Relaxed structures from a DFT study of the reaction Si2H6(g) → SiH3* + SiH3* (dissociative adsorption) at the two atoms of one dimer (bare Si and bare Si) on otherwise Br-covered Si(001)-2×1

They can include metastable forms and reference structures, such as a clean host or a free molecule. Learned potentials proposed many of the starting structures, and made any amorphous part.

A slab (Br14H38Si114), relaxed in r2SCAN+rVV10 with the first 64 atoms held:
166
Lattice="15.3748 0 0 0 15.3748 0 0 0 27.5" pbc="T T F"
H 1.922 0.789 6
H 5.766 0.789 6
H 9.609 0.789 6
H 13.453 0.789 6
H 1.922 3.055 6
H 5.766 3.055 6
H 9.609 3.055 6
H 13.453 3.055 6
H 1.922 4.633 6
H 5.766 4.633 6
H 9.609 4.633 6
H 13.453 4.633 6
H 1.922 6.899 6
H 5.766 6.899 6
H 9.609 6.899 6
H 13.453 6.899 6
H 1.922 8.476 6
H 5.766 8.476 6
H 9.609 8.476 6
H 13.453 8.476 6
H 1.922 10.742 6
H 5.766 10.742 6
H 9.609 10.742 6
H 13.453 10.742 6
H 1.922 12.32 6
H 5.766 12.32 6
H 9.609 12.32 6
H 13.453 12.32 6
H 1.922 14.586 6
H 5.766 14.586 6
H 9.609 14.586 6
H 13.453 14.586 6
Si 1.922 1.922 6.968
Si 5.766 1.922 6.968
Si 9.609 1.922 6.968
Si 13.453 1.922 6.968
Si 1.922 5.766 6.968
Si 5.766 5.766 6.968
Si 9.609 5.766 6.968
Si 13.453 5.766 6.968
Si 1.922 9.609 6.968
Si 5.766 9.609 6.968
Si 9.609 9.609 6.968
Si 13.453 9.609 6.968
Si 1.922 13.453 6.968
Si 5.766 13.453 6.968
Si 9.609 13.453 6.968
Si 13.453 13.453 6.968
Si 0 1.922 8.327
Si 3.844 1.922 8.327
Si 7.687 1.922 8.327
Si 11.531 1.922 8.327
Si 0 5.766 8.327
Si 3.844 5.766 8.327
Si 7.687 5.766 8.327
Si 11.531 5.766 8.327
Si 0 9.609 8.327
Si 3.844 9.609 8.327
Si 7.687 9.609 8.327
Si 11.531 9.609 8.327
Si 0 13.453 8.327
Si 3.844 13.453 8.327
Si 7.687 13.453 8.327
Si 11.531 13.453 8.327
Si 3.878 0 9.686
Si 7.663 0 9.685
Si 11.565 0 9.684
Si 15.347 0 9.682
Si 3.874 3.844 9.685
Si 7.655 3.842 9.682
Si 11.561 3.843 9.684
Si 15.336 3.845 9.688
Si 3.874 7.687 9.684
Si 7.661 7.687 9.681
Si 11.564 7.687 9.684
Si 15.34 7.687 9.681
Si 3.875 11.53 9.685
Si 7.655 11.533 9.682
Si 11.561 11.532 9.684
Si 15.336 11.529 9.688
Si 1.924 0 10.963
Si 9.615 0 10.968
Si 1.919 3.842 10.96
Si 9.606 3.84 10.959
Si 1.918 7.687 10.959
Si 9.609 7.687 10.962
Si 1.919 11.532 10.96
Si 9.606 11.534 10.959
Si 5.773 0 11.121
Si 13.459 0 11.118
Si 5.768 3.845 11.121
Si 13.444 3.854 11.13
Si 5.771 7.687 11.114
Si 13.456 7.687 11.122
Si 5.768 11.529 11.122
Si 13.444 11.52 11.13
Si 1.924 1.922 12.284
Si 9.62 1.923 12.287
Si 1.914 5.765 12.28
Si 9.637 5.762 12.278
Si 1.914 9.61 12.28
Si 9.637 9.612 12.278
Si 1.924 13.452 12.284
Si 9.62 13.451 12.287
Si 5.774 1.923 12.519
Si 13.458 1.922 12.514
Si 5.769 5.773 12.518
Si 13.42 5.777 12.534
Si 5.77 9.601 12.518
Si 13.421 9.597 12.534
Si 5.774 13.452 12.519
Si 13.458 13.453 12.513
Si 0.096 1.924 13.768
Si 3.756 1.92 13.763
Si 7.79 1.923 13.771
Si 11.451 1.928 13.771
Si 0.081 5.763 13.758
Si 3.746 5.769 13.758
Si 7.795 5.754 13.759
Si 11.41 5.875 13.803
Si 11.41 9.5 13.803
Si 0.081 9.612 13.758
Si 3.746 9.606 13.758
Si 7.795 9.62 13.76
Si 11.451 13.447 13.771
Si 0.096 13.45 13.768
Si 3.756 13.455 13.763
Si 7.79 13.452 13.77
Si 8.676 7.687 14.769
Si 10.87 3.887 14.94
Si 10.87 11.487 14.94
Si 0.715 0 14.974
Si 3.13 0 14.975
Si 8.413 0 14.977
Si 10.828 0 14.978
Si 0.722 3.848 14.976
Si 3.138 3.845 14.965
Si 8.457 3.843 14.959
Si 0.686 7.687 14.965
Si 3.106 7.687 14.964
Si 0.722 11.526 14.976
Si 3.138 11.53 14.965
Si 8.457 11.532 14.959
Si 10.998 7.687 15.312
H 7.76 7.682 16.279
Br 11.604 3.93 17.047
Br 15.221 7.686 17.029
Br 11.604 11.446 17.047
Br 3.854 0 17.077
Br 7.667 0.001 17.073
Br 11.543 0 17.084
Br 15.353 -0.001 17.07
Br 0.032 3.842 17.089
Br 3.912 3.849 17.052
Br 7.767 3.879 17.084
Br 3.88 7.688 17.06
Br 0.032 11.53 17.089
Br 3.912 11.526 17.052
Br 7.768 11.499 17.084
Si 7.574 7.688 17.846
H 6.758 6.476 18.063
H 6.762 8.904 18.055
H 10.409 6.454 18.555
H 10.413 8.917 18.556
Si 9.664 7.687 18.89
H 9.314 7.686 20.337

A slab (Br14H38Si114), relaxed in r2SCAN+rVV10 with the first 64 atoms held:
166
Lattice="15.3748 0 0 0 15.3748 0 0 0 27.5" pbc="T T F"
H 1.922 0.789 6
H 5.766 0.789 6
H 9.609 0.789 6
H 13.453 0.789 6
H 1.922 3.055 6
H 5.766 3.055 6
H 9.609 3.055 6
H 13.453 3.055 6
H 1.922 4.633 6
H 5.766 4.633 6
H 9.609 4.633 6
H 13.453 4.633 6
H 1.922 6.899 6
H 5.766 6.899 6
H 9.609 6.899 6
H 13.453 6.899 6
H 1.922 8.476 6
H 5.766 8.476 6
H 9.609 8.476 6
H 13.453 8.476 6
H 1.922 10.742 6
H 5.766 10.742 6
H 9.609 10.742 6
H 13.453 10.742 6
H 1.922 12.32 6
H 5.766 12.32 6
H 9.609 12.32 6
H 13.453 12.32 6
H 1.922 14.586 6
H 5.766 14.586 6
H 9.609 14.586 6
H 13.453 14.586 6
Si 1.922 1.922 6.968
Si 5.766 1.922 6.968
Si 9.609 1.922 6.968
Si 13.453 1.922 6.968
Si 1.922 5.766 6.968
Si 5.766 5.766 6.968
Si 9.609 5.766 6.968
Si 13.453 5.766 6.968
Si 1.922 9.609 6.968
Si 5.766 9.609 6.968
Si 9.609 9.609 6.968
Si 13.453 9.609 6.968
Si 1.922 13.453 6.968
Si 5.766 13.453 6.968
Si 9.609 13.453 6.968
Si 13.453 13.453 6.968
Si 0 1.922 8.327
Si 3.844 1.922 8.327
Si 7.687 1.922 8.327
Si 11.531 1.922 8.327
Si 0 5.766 8.327
Si 3.844 5.766 8.327
Si 7.687 5.766 8.327
Si 11.531 5.766 8.327
Si 0 9.609 8.327
Si 3.844 9.609 8.327
Si 7.687 9.609 8.327
Si 11.531 9.609 8.327
Si 0 13.453 8.327
Si 3.844 13.453 8.327
Si 7.687 13.453 8.327
Si 11.531 13.453 8.327
Si 3.876 0.001 9.683
Si 7.661 -0.001 9.686
Si 11.565 0.001 9.681
Si 15.345 -0.001 9.684
Si 3.875 3.844 9.684
Si 7.657 3.842 9.68
Si 11.567 3.842 9.68
Si 15.34 3.844 9.686
Si 3.873 7.688 9.683
Si 7.66 7.689 9.682
Si 11.564 7.69 9.684
Si 15.339 7.688 9.683
Si 3.875 11.529 9.687
Si 7.656 11.532 9.684
Si 11.558 11.53 9.687
Si 15.335 11.529 9.689
Si 9.612 3.842 10.949
Si 9.617 0.005 10.964
Si 1.92 3.841 10.961
Si 1.919 7.685 10.959
Si 9.61 7.699 10.962
Si 1.918 11.529 10.962
Si 9.604 11.533 10.968
Si 1.924 15.372 10.963
Si 5.768 0.001 11.118
Si 5.769 3.845 11.118
Si 13.45 3.851 11.126
Si 5.768 7.691 11.114
Si 13.453 7.688 11.124
Si 5.77 11.526 11.125
Si 13.443 11.519 11.133
Si 13.454 15.371 11.119
Si 1.923 1.919 12.284
Si 9.619 1.93 12.282
Si 1.919 5.763 12.281
Si 9.65 5.766 12.26
Si 1.914 9.606 12.282
Si 9.628 9.615 12.299
Si 1.924 13.449 12.285
Si 9.623 13.459 12.284
Si 5.77 1.924 12.516
Si 13.456 1.921 12.512
Si 5.77 5.774 12.511
Si 13.43 5.773 12.528
Si 5.77 9.599 12.528
Si 13.414 9.597 12.54
Si 13.448 13.449 12.518
Si 5.765 13.453 12.516
Si 7.808 5.761 13.726
Si 0.094 1.92 13.766
Si 3.754 1.918 13.764
Si 7.788 1.93 13.763
Si 11.448 1.925 13.767
Si 0.086 5.766 13.76
Si 3.752 5.763 13.759
Si 11.422 5.865 13.789
Si 11.406 9.499 13.822
Si 0.079 9.602 13.758
Si 3.744 9.607 13.765
Si 7.787 9.609 13.792
Si 3.751 13.447 13.771
Si 11.442 13.436 13.785
Si 0.091 13.453 13.761
Si 7.787 13.468 13.751
Si 8.701 7.668 14.78
Si 8.446 3.861 14.94
Si 10.86 3.883 14.933
Si 8.412 0.013 14.972
Si 0.716 3.846 14.971
Si 3.131 3.84 14.968
Si 0.704 7.685 14.977
Si 3.127 7.681 14.968
Si 0.699 11.525 14.964
Si 3.114 11.525 14.977
Si 10.831 11.482 14.969
Si 8.414 11.556 14.956
Si 0.715 15.372 14.975
Si 3.131 15.371 14.975
Si 10.826 15.373 14.976
Si 11.028 7.662 15.312
H 7.868 7.414 16.301
Br 11.589 3.901 17.043
Br 7.674 4.027 17.037
Br 3.966 7.66 17.041
Br 7.567 11.718 17.018
Br 15.363 -0.001 17.075
Br 7.681 0.117 17.072
Br 0.01 3.84 17.079
Br 3.863 3.826 17.07
Br 15.267 7.686 17.05
Br 11.49 11.426 17.104
Br 3.802 11.504 17.094
Br 15.32 11.534 17.056
Br 3.867 15.357 17.073
Br 11.549 15.366 17.079
H 9.131 9.185 17.381
Si 8.148 8.128 17.683
H 6.806 8.688 17.965
H 10.065 5.812 18.76
Si 8.921 6.593 19.268
H 7.808 5.733 19.727
H 9.35 7.479 20.383

A slab (Br14H38Si114), relaxed in r2SCAN+rVV10 with the first 64 atoms held:
166
Lattice="15.3748 0 0 0 15.3748 0 0 0 27.5" pbc="T T F"
H 1.922 0.789 6
H 5.766 0.789 6
H 9.609 0.789 6
H 13.453 0.789 6
H 1.922 3.055 6
H 5.766 3.055 6
H 9.609 3.055 6
H 13.453 3.055 6
H 1.922 4.633 6
H 5.766 4.633 6
H 9.609 4.633 6
H 13.453 4.633 6
H 1.922 6.899 6
H 5.766 6.899 6
H 9.609 6.899 6
H 13.453 6.899 6
H 1.922 8.476 6
H 5.766 8.476 6
H 9.609 8.476 6
H 13.453 8.476 6
H 1.922 10.742 6
H 5.766 10.742 6
H 9.609 10.742 6
H 13.453 10.742 6
H 1.922 12.32 6
H 5.766 12.32 6
H 9.609 12.32 6
H 13.453 12.32 6
H 1.922 14.586 6
H 5.766 14.586 6
H 9.609 14.586 6
H 13.453 14.586 6
Si 1.922 1.922 6.968
Si 5.766 1.922 6.968
Si 9.609 1.922 6.968
Si 13.453 1.922 6.968
Si 1.922 5.766 6.968
Si 5.766 5.766 6.968
Si 9.609 5.766 6.968
Si 13.453 5.766 6.968
Si 1.922 9.609 6.968
Si 5.766 9.609 6.968
Si 9.609 9.609 6.968
Si 13.453 9.609 6.968
Si 1.922 13.453 6.968
Si 5.766 13.453 6.968
Si 9.609 13.453 6.968
Si 13.453 13.453 6.968
Si 0 1.922 8.327
Si 3.844 1.922 8.327
Si 7.687 1.922 8.327
Si 11.531 1.922 8.327
Si 0 5.766 8.327
Si 3.844 5.766 8.327
Si 7.687 5.766 8.327
Si 11.531 5.766 8.327
Si 0 9.609 8.327
Si 3.844 9.609 8.327
Si 7.687 9.609 8.327
Si 11.531 9.609 8.327
Si 0 13.453 8.327
Si 3.844 13.453 8.327
Si 7.687 13.453 8.327
Si 11.531 13.453 8.327
Si 3.873 0 9.684
Si 7.652 -0.001 9.682
Si 11.555 -0.001 9.686
Si 15.342 0 9.683
Si 3.883 3.846 9.689
Si 7.663 3.844 9.689
Si 11.563 3.843 9.685
Si 15.343 3.846 9.688
Si 3.879 7.687 9.683
Si 7.656 7.683 9.684
Si 11.558 7.686 9.682
Si 15.345 7.686 9.684
Si 3.879 11.531 9.686
Si 7.651 11.533 9.678
Si 11.562 11.533 9.679
Si 15.345 11.531 9.683
Si 9.605 11.533 10.945
Si 1.919 0.005 10.963
Si 1.924 3.848 10.962
Si 9.618 3.84 10.971
Si 1.925 7.691 10.96
Si 9.61 7.672 10.963
Si 1.923 11.536 10.961
Si 9.598 15.367 10.966
Si 5.764 0.002 11.121
Si 13.45 0 11.117
Si 13.449 3.85 11.128
Si 5.776 3.855 11.131
Si 5.765 7.687 11.122
Si 13.451 7.682 11.115
Si 5.77 11.525 11.125
Si 13.452 11.53 11.116
Si 1.92 1.927 12.285
Si 9.593 1.913 12.287
Si 1.93 5.772 12.283
Si 9.595 5.757 12.306
Si 1.925 9.614 12.281
Si 9.562 9.609 12.253
Si 9.592 13.441 12.283
Si 1.919 13.458 12.284
Si 5.766 1.925 12.518
Si 13.449 1.922 12.516
Si 5.802 5.776 12.535
Si 13.445 5.777 12.535
Si 5.793 9.603 12.524
Si 13.454 9.6 12.508
Si 5.765 13.453 12.515
Si 13.451 13.451 12.514
Si 11.41 9.615 13.707
Si 0.089 1.927 13.767
Si 3.75 1.925 13.765
Si 7.771 1.934 13.784
Si 11.428 1.908 13.756
Si 0.099 5.775 13.766
Si 3.766 5.769 13.758
Si 11.433 5.763 13.812
Si 7.808 5.878 13.815
Si 7.799 9.506 13.79
Si 0.095 9.614 13.765
Si 3.762 9.612 13.752
Si 7.77 13.441 13.781
Si 11.43 13.446 13.752
Si 0.09 13.457 13.767
Si 3.75 13.456 13.762
Si 10.514 7.716 14.771
Si 8.37 11.48 14.947
Si 10.782 11.513 14.924
Si 0.713 0.006 14.975
Si 3.129 0.003 14.974
Si 8.391 -0.001 14.979
Si 10.782 3.812 14.969
Si 0.717 3.852 14.971
Si 3.133 3.851 14.972
Si 8.367 3.894 14.961
Si 0.734 7.698 14.972
Si 3.155 7.692 14.969
Si 0.721 11.537 14.973
Si 3.137 11.53 14.966
Si 10.806 15.356 14.97
Si 8.189 7.708 15.312
H 11.353 8.061 16.271
Br 3.982 7.693 17.036
Br 11.592 11.362 17.007
Br 3.859 0.002 17.073
Br 15.355 0.029 17.074
Br 11.535 3.586 17.063
Br 3.852 3.844 17.075
Br 15.346 3.885 17.07
Br 7.681 3.955 17.086
Br 15.337 7.746 17.071
Br 7.711 11.411 17.08
Br 3.875 11.536 17.063
Br 0.006 11.561 17.081
Br 11.547 15.225 17.065
Br 7.674 15.372 17.085
H 12.613 6.431 17.447
H 10.158 6.355 17.514
Si 11.364 7.204 17.592
Si 11.33 8.702 19.39
H 10.107 9.531 19.356
H 12.562 9.522 19.4
H 11.313 7.812 20.581
